Relaxed point defects in MgAs2 (I4122)

Each is one defect in a periodic cell, named by the atoms that it adds and removes. Nearby atoms may have rearranged, and its site needn't be the most stable one. Unless it was free, the lattice is the bulk crystal's, which may come from another functional.

Ti in place of one As atom (As31Mg16Ti, charge -1), loosely relaxed in r2SCAN:
48
Lattice="-7.9448 7.9448 0 -7.9448 -7.9448 0 -7.9448 0 9.2043" pbc="T T T"
Mg -7.853 -0.121 0.002
Mg -7.837 7.72 0.021
As -4.384 1.987 0.544
As -11.471 -1.974 0.592
As -3.296 -1.753 0.68
Mg -7.971 -3.941 1.043
Mg -7.934 3.917 1.212
As -13.633 0.384 1.592
As -5.881 0.426 1.709
As -9.869 -0.5 1.762
As -9.66 7.637 1.869
Mg -12.15 4.218 2.115
Mg -11.919 -3.983 2.312
As -15.277 1.961 2.679
As -8.325 -2.049 2.91
As -7.465 1.902 2.886
As -16.234 -2.047 2.974
Mg -3.882 0.008 3.441
Mg -11.846 -0.125 3.511
As -9.98 4.391 3.937
As -9.882 -3.619 3.987
As -13.832 3.458 4.017
As -13.9 -4.497 4.07
Mg -15.907 0.032 4.539
Mg -7.937 -0.007 4.695
As -11.529 5.932 5.127
As -12.376 -5.997 5.24
As -11.484 -2.182 5.215
As -12.32 1.921 5.184
Mg -15.846 3.911 5.718
Mg -15.931 -4.002 5.755
As -9.953 -0.593 6.285
As -17.948 -0.454 6.288
As -13.918 0.426 6.308
As -13.908 -7.518 6.479
Mg -11.949 3.966 6.874
Mg -11.86 -4.162 7.134
As -15.766 -6.124 7.414
As -16.397 -1.977 7.419
As -16.272 5.891 7.433
As -15.474 1.944 7.492
Mg -11.899 -0.025 8.019
Mg -19.722 0.258 8.251
As -17.922 -3.505 8.592
As -13.917 3.486 8.629
As -17.811 4.489 8.718
Ti -13.859 -5.813 9.006
As -13.621 -3.454 9.02

Ti in place of one As atom (As31Mg16Ti, charge +1), loosely relaxed in r2SCAN:
48
Lattice="-7.9448 7.9448 0 -7.9448 -7.9448 0 -7.9448 0 9.2043" pbc="T T T"
Mg -7.919 -7.858 0.052
As -3.451 -1.905 0.449
As -11.268 -2.215 0.451
As -4.324 1.933 0.535
Mg -7.887 -3.869 1.056
Mg -7.798 4.041 1.128
As -13.647 -0.425 1.385
As -9.848 -0.546 1.592
As -1.947 -0.431 1.738
As -5.894 0.432 1.694
Ti -13.578 1.86 1.959
Mg -11.862 -4.026 2.279
Mg -12.223 4.928 2.607
As -7.467 1.979 2.813
As -8.342 -1.986 2.88
As -15.847 2.089 2.871
As -8.433 5.915 2.897
Mg -11.817 -0.313 3.289
Mg -3.857 0.212 3.472
As -13.897 -4.398 3.976
As -9.94 -3.46 4.044
As -14.105 3.603 3.968
As -10.018 4.4 4.005
Mg -15.952 -0.053 4.582
Mg -7.866 0.014 4.572
As -12.469 1.965 4.772
As -12.332 -5.846 5.212
As -11.541 5.998 5.174
As -11.451 -1.946 5.264
Mg -15.883 -3.976 5.709
Mg -16.055 3.971 5.843
As -13.878 0.456 6.148
As -13.857 -7.412 6.328
As -9.85 -0.392 6.305
As -17.954 -0.392 6.374
Mg -11.841 3.918 6.764
Mg -11.882 -3.958 7.043
As -16.29 -1.936 7.322
As -15.342 1.973 7.409
As -16.24 6.04 7.481
As -15.292 -5.881 7.588
Mg -11.885 0.042 7.918
Mg -20.153 -0.232 8.236
As -17.673 -3.661 8.417
As -13.779 3.482 8.565
As -17.761 4.473 8.621
As -13.607 -4.649 9.003
Mg -15.816 -0.013 9.128

Ti in place of one As atom (As31Mg16Ti, charge +3), loosely relaxed in r2SCAN:
48
Lattice="-7.9448 7.9448 0 -7.9448 -7.9448 0 -7.9448 0 9.2043" pbc="T T T"
Mg -15.806 -0.041 0.005
As -3.543 -2.132 0.571
As -11.367 -2.007 0.585
As -4.288 1.884 0.574
Mg -8.062 -4.051 1.068
Mg -7.908 3.814 1.1
As -13.566 0.507 1.565
As -9.803 -0.457 1.669
As -5.885 0.393 1.706
As -9.885 7.344 1.678
Ti -12.685 2.857 1.84
Mg -11.958 -3.989 2.278
Mg -5.376 -2.106 2.687
As -15.32 1.85 2.692
As -8.47 5.729 2.835
As -8.312 -2.034 2.866
As -7.475 1.876 2.87
Mg -11.803 -0.149 3.417
Mg -3.637 0.326 3.467
As -10.141 4.219 3.834
As -13.946 -4.451 3.992
As -9.873 -3.59 3.967
As -13.948 3.424 4.009
Mg -15.751 -0.258 4.489
Mg -7.927 -0.022 4.67
As -12.26 1.964 5.045
As -11.585 5.88 4.991
As -12.386 -5.871 5.239
As -11.378 -2.045 5.161
Mg -16.023 -4.068 5.651
Mg -16.028 3.855 5.827
As -17.942 -0.457 6.112
As -13.794 0.4 6.182
As -13.918 -7.383 6.411
As -9.857 -0.551 6.381
Mg -11.904 3.923 6.827
Mg -11.951 -3.908 6.948
As -16.371 -1.984 7.264
As -15.325 1.885 7.414
As -16.29 5.847 7.551
As -15.363 -5.836 7.657
Mg -19.931 -0.365 7.861
Mg -11.885 -0.105 8.029
As -17.857 -3.509 8.494
As -13.81 3.398 8.624
As -17.876 4.277 8.633
As -13.735 -4.345 8.877
Mg -15.808 -0.097 9.087

Ti in place of one As atom (As31Mg16Ti, atomic moments summing to 0.6 μB), loosely relaxed in r2SCAN:
48
Lattice="-7.9448 7.9448 0 -7.9448 -7.9448 0 -7.9448 0 9.2043" pbc="T T T"
Mg -15.864 0.059 0.062
As -11.257 -2.228 0.447
As -3.459 -1.91 0.482
As -4.376 1.964 0.547
Mg -7.871 -3.841 1.093
Mg -7.792 4.104 1.124
As -13.635 -0.444 1.352
As -9.876 -0.533 1.613
As -1.971 -0.41 1.742
As -5.941 0.453 1.693
Ti -13.635 1.887 1.877
Mg -11.855 -4.018 2.291
Mg -11.918 4.236 2.28
As -7.47 2.03 2.817
As -16.362 -1.977 2.9
As -8.363 -1.957 2.897
As -15.863 2.184 2.969
Mg -11.873 -0.262 3.286
Mg -3.954 0.067 3.459
As -14.057 3.639 3.938
As -13.882 -4.377 4.002
As -9.964 -3.434 4.066
As -9.969 4.458 4.051
Mg -15.968 0.021 4.588
Mg -7.898 0.052 4.575
As -12.471 1.975 4.813
As -12.328 -5.888 5.178
As -11.503 6.013 5.208
As -11.468 -1.905 5.269
Mg -15.861 -3.98 5.748
Mg -16.011 3.968 5.779
As -13.897 0.484 6.179
As -13.861 -7.433 6.317
As -9.875 -0.351 6.334
As -17.926 -0.399 6.426
Mg -11.823 3.928 6.781
Mg -11.886 -3.967 6.995
As -16.255 -1.946 7.365
As -15.36 2.009 7.428
As -16.271 6.039 7.455
As -15.29 -5.899 7.589
Mg -11.916 0.045 7.952
Mg -20.158 -0.238 8.248
As -17.642 -3.681 8.443
As -13.793 3.529 8.562
As -17.779 4.473 8.603
As -13.602 -4.607 8.96
Mg -15.857 0.015 9.134

Ti in place of one As atom (As31Mg16Ti, charge +2, atomic moments summing to 0.9 μB), loosely relaxed in r2SCAN:
48
Lattice="-7.9448 7.9448 0 -7.9448 -7.9448 0 -7.9448 0 9.2043" pbc="T T T"
As -3.55 -2.134 0.569
As -11.359 -1.999 0.599
As -4.29 1.88 0.574
Mg -7.988 -4.057 1.018
Mg -7.925 3.825 1.128
As -13.607 0.445 1.552
As -9.779 -0.476 1.704
As -5.873 0.372 1.713
Ti -12.759 2.848 1.686
As -9.882 7.345 1.666
Mg -11.936 -3.992 2.28
As -15.349 1.855 2.699
Mg -5.324 -2.139 2.76
As -8.278 -2.071 2.854
As -7.462 1.866 2.867
As -8.456 5.76 2.868
Mg -11.796 -0.103 3.406
Mg -3.612 0.303 3.474
As -10.113 4.25 3.875
As -13.937 -4.46 3.987
As -9.854 -3.61 3.971
As -13.917 3.394 4.006
Mg -15.803 -0.194 4.515
Mg -7.926 -0.045 4.648
As -11.556 5.889 5.031
As -11.366 -2.05 5.13
As -12.267 1.935 5.092
As -12.385 -5.899 5.215
Mg -16.025 -4.044 5.644
Mg -15.951 3.864 5.798
As -17.981 -0.421 6.194
As -13.823 0.402 6.225
As -13.913 -7.431 6.37
As -9.858 -0.554 6.367
Mg -11.909 3.933 6.845
Mg -11.918 -3.931 6.905
As -16.387 -1.965 7.28
As -15.354 1.896 7.447
As -16.303 5.84 7.541
As -15.41 -5.883 7.554
Mg -11.892 -0.122 8.028
Mg -19.979 -0.147 8.052
As -17.859 -3.501 8.51
As -13.819 3.4 8.648
As -17.881 4.268 8.635
As -13.798 -4.351 8.676
Mg -15.803 -0.102 9.107
Mg -23.742 -0.048 9.194

Ti in place of one As atom (As31Mg16Ti, charge -2, atomic moments summing to 0.8 μB), relaxed in r2SCAN:
48
Lattice="-7.9448 7.9448 0 -7.9448 -7.9448 0 -7.9448 0 9.2043" pbc="T T T"
Mg -7.817 -0.204 0.009
Mg -15.695 -0.042 0.047
As -4.389 1.95 0.542
As -11.467 -2.007 0.585
As -3.319 -1.871 0.722
Mg -7.926 -4.02 1.144
Mg -7.925 3.907 1.212
As -13.527 0.887 1.521
As -9.888 -0.486 1.74
As -5.86 0.373 1.718
As -9.653 7.575 1.841
Mg -12.296 3.849 1.934
Mg -11.875 -4.016 2.301
As -8.363 -2.026 2.928
As -7.432 1.879 2.863
As -15.474 1.982 2.935
As -16.25 -2.09 3.003
Mg -11.926 -0.07 3.433
Mg -3.844 -0.017 3.445
As -10.015 4.315 3.893
As -13.884 -4.483 4.017
As -9.902 -3.598 4.039
As -13.903 3.494 4.09
Mg -15.99 0.01 4.633
Mg -7.952 0.024 4.72
As -11.562 5.85 5.093
As -12.343 -5.966 5.194
As -11.515 -2.107 5.196
As -12.383 1.902 5.209
Mg -15.921 -3.976 5.687
Mg -15.886 3.927 5.8
As -18.01 -0.537 6.287
As -9.988 -0.519 6.296
As -13.943 0.374 6.342
As -13.86 -7.49 6.451
Mg -11.923 3.917 6.897
Mg -11.822 -4.082 7.062
As -15.811 -6.137 7.251
As -16.426 -2.025 7.411
As -15.461 1.92 7.539
As -16.275 5.986 7.466
Mg -11.949 -0.133 8.067
Mg -19.571 0.312 8.335
Ti -13.737 -5.723 8.63
As -17.895 -3.577 8.643
As -13.906 3.484 8.649
As -17.773 4.471 8.686
As -13.726 -3.337 8.902

Fe in place of one As atom (As31FeMg16, charge -3, atomic moments summing to 3.4 μB), loosely relaxed in r2SCAN:
48
Lattice="-7.9448 7.9448 0 -7.9448 -7.9448 0 -7.9448 0 9.2043" pbc="T T T"
Mg -15.756 -0.018 0.027
Mg -8.23 0.376 0.039
Mg -9.054 4.636 0.308
Fe -12.873 2.126 0.369
As -11.443 -1.962 0.619
As -3.487 -1.948 0.617
As -4.499 2.006 0.56
Mg -7.925 -3.955 1.152
As -1.965 -0.353 1.74
As -13.795 0.339 1.744
As -6.061 0.486 1.733
As -9.883 -0.529 1.887
Mg -11.805 3.935 2.129
Mg -11.942 -3.989 2.328
As -8.377 5.916 2.741
As -15.333 1.955 2.836
As -7.555 2.065 2.894
As -8.328 -2.058 2.976
Mg -4.025 0.009 3.392
Mg -11.903 -0.11 3.547
As -13.918 -4.384 4.04
As -13.769 3.492 3.974
As -9.896 4.412 3.97
As -9.866 -3.614 4.094
Mg -15.826 -0.064 4.505
Mg -7.842 0.057 4.667
As -11.453 5.948 5.111
As -12.296 -5.85 5.168
As -12.245 1.964 5.156
As -11.341 -2.07 5.341
Mg -15.724 4.052 5.749
Mg -15.843 -3.886 5.799
As -17.875 -0.418 6.209
As -13.792 0.406 6.255
As -13.752 -7.402 6.369
As -9.783 -0.496 6.423
Mg -11.96 3.994 6.911
Mg -11.713 -4.05 7.197
As -15.341 1.973 7.338
As -15.326 -5.861 7.546
As -16.344 -1.849 7.489
As -16.033 5.995 7.474
Mg -11.878 -0.063 8.102
Mg -19.648 0.101 8.067
As -14.009 -3.967 8.546
As -17.86 -3.457 8.601
As -13.975 3.557 8.617
As -18.517 2.393 9.144

Fe in place of one As atom (As31FeMg16, charge -1, atomic moments summing to 3.5 μB), loosely relaxed in r2SCAN:
48
Lattice="-7.9448 7.9448 0 -7.9448 -7.9448 0 -7.9448 0 9.2043" pbc="T T T"
Fe -5.898 -5.74 0.013
Mg -7.861 7.808 0.023
As -11.432 -2.025 0.614
As -4.403 1.978 0.559
As -3.346 -1.815 0.652
Mg -7.887 -3.983 1.033
Mg -7.931 3.957 1.19
As -13.652 0.338 1.573
As -9.862 -0.5 1.748
As -5.893 0.414 1.726
As -9.697 7.634 1.867
Mg -12.198 4.115 2.056
Mg -11.919 -4.007 2.331
As -15.274 1.909 2.729
As -8.33 -2.062 2.877
As -7.456 1.934 2.881
As -16.271 -2.042 2.97
Mg -11.842 -0.07 3.477
Mg -3.884 0.016 3.461
As -9.999 4.382 3.946
As -9.882 -3.605 3.996
As -13.836 3.46 4.028
As -13.904 -4.46 4.079
Mg -15.919 0.002 4.584
Mg -7.91 -0.047 4.615
As -11.52 5.935 5.143
As -12.357 -5.964 5.245
As -11.426 -2.088 5.186
As -12.324 1.929 5.195
Mg -15.845 3.916 5.732
Mg -15.957 -4.034 5.771
As -9.888 -0.508 6.305
As -17.969 -0.443 6.344
As -13.897 0.402 6.317
As -5.973 0.437 6.378
Mg -11.919 3.962 6.885
Mg -11.937 -4.001 7.019
As -16.375 -1.975 7.419
As -15.611 -6.078 7.506
As -15.427 1.946 7.498
As -16.274 5.903 7.459
Mg -11.87 -0.012 8.026
Mg -19.995 0.001 8.216
As -17.872 -3.535 8.594
As -13.896 3.514 8.637
As -17.838 4.454 8.673
As -13.612 -3.457 8.928
Mg -15.799 -0.105 9.2

Fe in place of one As atom (As31FeMg16, charge +1, atomic moments summing to 3.5 μB), loosely relaxed in r2SCAN:
48
Lattice="-7.9448 7.9448 0 -7.9448 -7.9448 0 -7.9448 0 9.2043" pbc="T T T"
Mg -7.939 7.804 0.059
Fe -13.793 1.946 0.396
As -3.449 -1.942 0.49
As -11.408 -2.058 0.633
As -4.38 1.975 0.569
Mg -7.929 -3.942 1.099
Mg -7.885 3.961 1.184
As -9.863 -0.493 1.729
As -13.783 0.029 1.731
As -5.925 0.443 1.71
As -9.905 7.482 1.772
Mg -11.886 -4.018 2.339
Mg -12.018 4.297 2.322
As -15.361 1.838 2.704
As -16.375 -2.048 2.937
As -8.292 -2.007 2.876
As -7.478 1.96 2.885
Mg -11.779 -0.046 3.481
Mg -3.965 0.021 3.462
As -13.871 3.376 3.916
As -13.901 -4.428 4.043
As -9.852 -3.53 4.01
As -10.003 4.39 4.059
Mg -15.929 -0.05 4.616
Mg -7.888 -0.014 4.614
As -12.342 -5.934 5.186
As -11.397 -2.015 5.187
As -12.331 1.931 5.15
As -11.551 5.969 5.193
Mg -15.861 -3.841 5.746
Mg -15.816 3.954 5.708
As -9.856 -0.472 6.332
As -13.907 0.441 6.293
As -13.87 -7.407 6.385
As -17.999 -0.382 6.357
Mg -11.761 -4.001 6.89
Mg -11.898 3.948 6.885
As -16.4 -1.894 7.425
As -15.424 1.997 7.463
As -16.24 5.941 7.453
As -15.337 -5.817 7.604
Mg -11.899 0.033 7.994
Mg -20.041 -0.118 8.239
As -13.821 -3.914 8.536
As -17.841 -3.519 8.585
As -13.864 3.51 8.63
As -17.789 4.42 8.636
Mg -15.855 0.011 9.187

Fe in place of one As atom (As31FeMg16, charge +3, atomic moments summing to 2.3 μB), loosely relaxed in r2SCAN:
48
Lattice="-7.9448 7.9448 0 -7.9448 -7.9448 0 -7.9448 0 9.2043" pbc="T T T"
As -3.487 -1.965 0.401
As -11.431 -1.99 0.599
As -4.383 1.999 0.565
Mg -8.068 -3.996 1.099
Mg -7.878 3.95 1.119
As -2.011 -0.464 1.699
As -9.892 -0.42 1.687
As -5.928 0.468 1.707
Fe -13.586 2.339 1.799
As -14.081 0.036 1.88
Mg -11.953 -3.972 2.296
Mg -11.877 4.369 2.329
As -8.354 -1.977 2.827
As -8.446 5.909 2.823
As -15.712 1.799 2.881
As -7.482 1.997 2.862
Mg -11.843 -0.061 3.424
Mg -3.95 0.097 3.427
As -14.026 3.418 3.921
As -13.933 -4.372 4.02
As -9.927 -3.478 3.969
As -9.965 4.427 4.093
Mg -7.909 0.012 4.56
Mg -15.824 -0.243 4.69
As -12.363 2 5.022
As -12.362 -5.867 5.148
As -11.416 -1.942 5.2
As -11.5 6.035 5.161
Mg -15.868 -3.92 5.776
Mg -16.04 3.905 5.767
As -17.897 -0.355 6.322
As -9.833 -0.423 6.316
As -13.836 0.491 6.263
As -13.882 -7.299 6.442
Mg -11.939 4.013 6.827
Mg -11.734 -3.976 6.857
As -16.341 -1.91 7.433
As -15.373 1.996 7.445
As -16.229 5.97 7.423
As -15.407 -5.808 7.651
Mg -19.909 -0.17 8.03
Mg -11.849 0.092 7.987
As -17.869 -3.481 8.529
As -13.842 3.536 8.596
As -17.767 4.432 8.582
As -13.434 -4.848 8.825
Mg -15.841 0.043 9.182
Mg -8.033 0.001 9.162

Fe in place of one As atom (As31FeMg16, charge -2, atomic moments summing to 2.8 μB), loosely relaxed in r2SCAN:
48
Lattice="-7.9448 7.9448 0 -7.9448 -7.9448 0 -7.9448 0 9.2043" pbc="T T T"
Mg -7.962 0.107 0.016
Mg -15.75 -0.088 0.082
Fe -13.145 2.152 0.311
Mg -9.087 4.632 0.339
As -11.413 -1.96 0.608
As -3.502 -1.931 0.631
As -4.488 2.026 0.554
Mg -7.916 -3.926 1.15
As -9.841 -0.477 1.805
As -1.973 -0.34 1.756
As -13.768 0.297 1.758
As -6.001 0.494 1.77
Mg -11.875 3.971 2.16
Mg -11.931 -3.968 2.318
As -8.387 5.91 2.744
As -15.292 1.963 2.797
As -8.308 -2.016 2.947
As -7.539 2.068 2.869
Mg -3.994 -0.007 3.431
Mg -11.826 -0.052 3.523
As -13.909 -4.383 4.023
As -13.781 3.496 4.007
As -9.911 4.399 3.971
As -9.843 -3.576 4.06
Mg -15.827 -0.064 4.49
Mg -7.833 0.068 4.655
As -12.282 -5.853 5.152
As -12.282 1.961 5.202
As -11.434 5.935 5.152
As -11.323 -2.026 5.292
Mg -15.838 -3.93 5.766
Mg -15.742 4.045 5.766
As -17.85 -0.431 6.238
As -13.718 -7.418 6.338
As -13.844 0.411 6.283
As -9.776 -0.478 6.424
Mg -11.989 3.988 6.952
Mg -11.693 -4.016 7.08
As -15.405 1.97 7.399
As -16.328 -1.924 7.461
As -16.058 5.988 7.488
As -15.204 -5.887 7.63
Mg -11.872 -0.042 8.096
Mg -19.67 0.098 8.09
As -13.973 -3.858 8.468
As -17.852 -3.491 8.609
As -14.015 3.555 8.658
As -18.815 2.451 9.179

Fe in place of one As atom (As31FeMg16, atomic moments summing to 2.9 μB), loosely relaxed in r2SCAN:
48
Lattice="-7.9448 7.9448 0 -7.9448 -7.9448 0 -7.9448 0 9.2043" pbc="T T T"
Mg -15.84 -0.022 0.043
As -3.442 -1.936 0.535
Fe -13.608 1.995 0.476
As -11.392 -2.043 0.62
As -4.394 1.981 0.573
Mg -7.899 -3.984 1.104
Mg -7.907 3.973 1.177
As -9.852 -0.482 1.737
As -5.926 0.435 1.71
As -13.799 0.058 1.77
As -9.879 7.506 1.76
Mg -12.125 3.994 2.062
Mg -11.89 -4.003 2.339
As -15.349 1.858 2.759
As -8.304 -2.02 2.872
As -7.473 1.966 2.871
As -8.435 5.891 2.935
Mg -11.788 0.004 3.47
Mg -3.953 -0.004 3.453
As -13.907 -4.421 4.043
As -9.851 -3.552 4.016
As -13.883 3.438 3.977
As -10.06 4.377 3.974
Mg -15.931 -0.052 4.617
Mg -7.875 -0.014 4.608
As -12.351 -5.942 5.175
As -11.367 -1.998 5.177
As -12.351 1.956 5.176
As -11.557 5.948 5.169
Mg -15.929 -3.918 5.733
Mg -15.819 3.972 5.748
As -9.852 -0.439 6.334
As -13.907 0.435 6.31
As -13.885 -7.408 6.391
As -18.01 -0.411 6.356
Mg -11.784 -4 6.89
Mg -11.899 3.961 6.897
As -16.394 -1.919 7.412
As -15.42 1.991 7.484
As -16.246 5.977 7.477
As -15.355 -5.826 7.606
Mg -11.889 0.019 8.013
Mg -20.016 -0.043 8.254
As -13.811 -3.934 8.565
As -17.832 -3.535 8.592
As -13.874 3.524 8.641
As -17.796 4.448 8.621
Mg -15.849 -0.017 9.179

Fe in place of one As atom (As31FeMg16, charge +2, atomic moments summing to 2.8 μB), loosely relaxed in r2SCAN:
48
Lattice="-7.9448 7.9448 0 -7.9448 -7.9448 0 -7.9448 0 9.2043" pbc="T T T"
Mg -7.874 0.016 0.05
Mg -8.01 7.801 0.071
As -3.519 -1.997 0.563
As -4.371 1.967 0.58
As -11.437 -2.014 0.662
Mg -7.983 -3.941 1.171
Mg -7.926 3.913 1.18
As -13.689 0.53 1.626
As -9.872 -0.45 1.747
As -5.892 0.44 1.764
As -9.934 7.471 1.784
Mg -11.849 -4.036 2.329
Mg -12.007 4.429 2.581
As -15.372 1.96 2.77
As -16.319 -2.014 2.888
As -8.309 -1.968 2.903
As -7.447 1.955 2.918
Mg -11.796 0.009 3.474
Mg -3.938 0.031 3.516
As -13.843 -4.453 4.042
As -9.859 -3.516 4.018
As -13.901 3.448 4.049
As -9.863 4.356 4.07
Mg -15.835 0.013 4.546
Mg -7.99 0.029 4.642
As -12.302 -5.923 5.239
As -11.427 -2.001 5.16
As -12.334 1.947 5.187
As -11.426 5.925 5.201
Mg -15.746 -3.759 5.719
Mg -15.874 3.934 5.779
As -17.841 -0.409 6.267
As -13.895 0.423 6.318
As -13.904 -7.389 6.41
As -9.9 -0.511 6.386
Mg -11.863 -3.928 6.906
Mg -11.906 3.924 6.929
As -15.653 -5.89 7.406
As -16.356 -1.932 7.526
As -15.429 1.957 7.49
As -16.334 5.873 7.525
Mg -11.917 0.009 8.044
Mg -19.679 -0.184 8.092
As -14.074 -4.107 8.438
As -17.868 -3.511 8.634
As -13.882 3.483 8.653
As -17.893 4.352 8.694
Fe -21.612 1.523 8.752

Fe in place of one As atom (As31FeMg16, charge -4, atomic moments summing to 2.8 μB), loosely relaxed in r2SCAN:
48
Lattice="-7.9448 7.9448 0 -7.9448 -7.9448 0 -7.9448 0 9.2043" pbc="T T T"
Mg -15.717 -0.073 0.014
Mg -8.299 0.419 0.022
Mg -9.328 4.746 0.358
As -11.411 -1.999 0.635
As -4.525 1.981 0.555
As -3.565 -1.723 0.892
Mg -7.771 -3.919 1.112
As -13.664 0.487 1.552
As -6.148 0.513 1.729
As -9.875 -0.544 1.907
As -9.647 7.715 1.921
Mg -11.903 3.892 2.016
Mg -11.948 -4.04 2.327
As -15.234 1.956 2.787
As -8.267 5.828 2.764
As -7.622 2.068 2.93
As -8.321 -2.077 2.999
Mg -4.048 -0.231 3.21
Mg -11.953 -0.122 3.493
As -13.71 3.486 3.992
As -9.874 4.357 3.976
As -13.896 -4.479 4.085
As -9.872 -3.649 4.066
Mg -15.92 -0.028 4.439
Mg -7.897 0.045 4.705
As -12.291 -6.05 5.07
As -11.409 5.91 5.121
As -12.223 1.924 5.178
As -11.385 -2.124 5.293
Mg -15.729 4.041 5.724
Mg -15.806 -3.954 5.882
As -17.863 -0.455 6.247
As -13.824 0.384 6.241
As -13.763 -7.519 6.409
As -9.855 -0.558 6.443
Mg -11.888 3.958 6.916
Mg -11.882 -4.201 7.009
As -15.33 1.993 7.33
As -16.291 -1.856 7.523
As -16.144 5.908 7.519
As -15.187 -5.924 7.658
Mg -11.939 -0.111 8.127
Mg -19.642 0.129 8.146
As -17.786 -3.482 8.63
As -13.933 3.568 8.592
As -13.597 -3.271 8.931
Fe -21.118 2.423 9.149
As -18.654 2.445 9.079

Mn in place of one As atom (As31Mg16Mn, charge +2, atomic moments summing to 3.9 μB), relaxed in r2SCAN:
48
Lattice="-7.9448 7.9448 0 -7.9448 -7.9448 0 -7.9448 0 9.2043" pbc="T T T"
As -3.544 -2.137 0.597
As -11.37 -2.012 0.615
As -4.281 1.881 0.583
Mg -8.063 -4.107 1.081
Mg -7.91 3.848 1.133
As -13.581 0.607 1.471
Mn -12.737 3.006 1.574
As -9.786 -0.48 1.699
As -5.865 0.375 1.73
As -9.874 7.351 1.684
Mg -11.918 -4.006 2.299
As -15.387 1.808 2.735
Mg -5.347 -2.159 2.796
As -8.279 -2.062 2.854
As -7.451 1.883 2.866
As -8.402 5.794 2.874
Mg -11.82 -0.068 3.366
Mg -3.61 0.278 3.497
As -10.031 4.25 3.876
As -13.914 -4.463 3.995
As -9.837 -3.609 3.985
As -13.911 3.364 3.971
Mg -15.812 -0.181 4.559
Mg -7.974 -0.02 4.627
As -11.515 5.847 5.032
As -11.386 -2.055 5.107
As -12.273 1.91 5.093
As -12.376 -5.911 5.233
Mg -15.993 -4.014 5.65
Mg -15.885 3.893 5.785
As -17.971 -0.446 6.213
As -13.829 0.404 6.254
As -5.989 0.498 6.324
As -9.882 -0.568 6.36
Mg -11.884 3.875 6.837
Mg -11.912 -3.937 6.918
As -16.378 -1.976 7.332
As -15.433 -5.904 7.519
As -15.356 1.914 7.457
As -16.316 5.842 7.542
Mg -20.029 -0.332 7.95
Mg -11.893 -0.121 8.044
As -17.867 -3.519 8.528
As -13.904 -4.322 8.64
As -13.805 3.408 8.654
As -17.879 4.272 8.654
Mg -15.803 -0.079 9.123
Mg -23.745 -0.031 9.19

Mn in place of one As atom (As31Mg16Mn, atomic moments summing to 3.8 μB), loosely relaxed in r2SCAN:
48
Lattice="-7.9448 7.9448 0 -7.9448 -7.9448 0 -7.9448 0 9.2043" pbc="T T T"
Mg -15.847 -0.064 0.053
As -3.463 -1.937 0.516
As -11.419 -2.043 0.615
Mn -13.549 1.989 0.555
As -4.385 1.979 0.568
Mg -7.915 -3.929 1.089
Mg -7.908 3.972 1.177
As -9.868 -0.482 1.726
As -5.933 0.45 1.705
As -13.872 -0.021 1.827
As -9.9 7.486 1.755
Mg -11.978 4.089 2.185
Mg -11.885 -4.003 2.338
As -15.365 1.866 2.736
As -8.305 -2.01 2.875
As -7.488 1.966 2.875
As -8.446 5.887 2.939
Mg -3.963 0.008 3.45
Mg -11.814 -0.021 3.451
As -13.861 3.423 3.944
As -13.906 -4.427 4.036
As -9.853 -3.535 4.022
As -10.029 4.379 4.037
Mg -15.918 -0.05 4.599
Mg -7.867 -0.012 4.615
As -12.345 -5.935 5.18
As -11.393 -2.003 5.181
As -12.34 1.946 5.161
As -11.571 5.956 5.172
Mg -15.81 3.975 5.727
Mg -15.898 -3.918 5.757
As -9.854 -0.456 6.321
As -17.99 -0.409 6.319
As -13.907 0.444 6.304
As -13.862 -7.418 6.39
Mg -11.807 -3.996 6.913
Mg -11.908 3.961 6.892
As -16.401 -1.913 7.407
As -15.43 1.998 7.469
As -16.245 5.97 7.469
As -15.356 -5.847 7.603
Mg -11.888 0.022 8
Mg -19.927 -0.036 8.222
As -13.893 -3.939 8.5
As -17.85 -3.52 8.59
As -13.874 3.513 8.638
As -17.803 4.439 8.624
Mg -15.865 -0.004 9.175

Mn in place of one As atom (As31Mg16Mn, charge -2, atomic moments summing to 3.7 μB), loosely relaxed in r2SCAN:
48
Lattice="-7.9448 7.9448 0 -7.9448 -7.9448 0 -7.9448 0 9.2043" pbc="T T T"
As -3.438 -2.009 0.511
As -11.457 -2.027 0.553
As -4.459 1.943 0.604
Mg -9.098 -0.639 0.846
Mg -7.854 -3.876 1.084
As -10.847 1.527 1.149
Mn -13.273 1.929 1.072
Mg -7.943 3.826 1.113
As -6.035 0.413 1.713
As -9.882 7.433 1.755
As -14.026 -0.208 1.922
Mg -11.564 3.899 2.214
Mg -11.868 -3.929 2.273
As -15.333 1.83 2.747
As -8.102 -2.008 2.884
As -8.388 5.837 2.909
As -7.435 1.994 2.967
Mg -11.65 -0.034 3.182
Mg -4.011 -0.007 3.415
As -9.764 -3.498 3.937
As -13.674 3.315 3.874
As -13.832 -4.384 4.093
As -9.908 4.374 4.171
Mg -15.807 -0.13 4.616
Mg -7.753 -0.072 4.62
As -11.315 -1.951 5.062
As -12.223 1.823 5.146
As -12.261 -5.922 5.179
As -11.456 5.969 5.205
Mg -15.732 3.902 5.63
Mg -15.81 -3.909 5.899
As -9.815 -0.412 6.284
As -13.873 0.427 6.318
As -13.743 -7.443 6.418
As -17.85 -0.448 6.361
Mg -11.83 -3.9 6.855
Mg -11.908 3.928 6.881
As -15.469 1.929 7.428
As -16.206 5.98 7.379
As -15.282 -5.917 7.601
As -16.336 -1.931 7.628
Mg -11.894 0.007 8.027
Mg -19.725 0.029 8.214
As -17.745 4.453 8.524
As -13.792 -4.205 8.633
As -17.884 -3.613 8.605
As -13.909 3.462 8.558
Mg -15.836 7.865 9.203
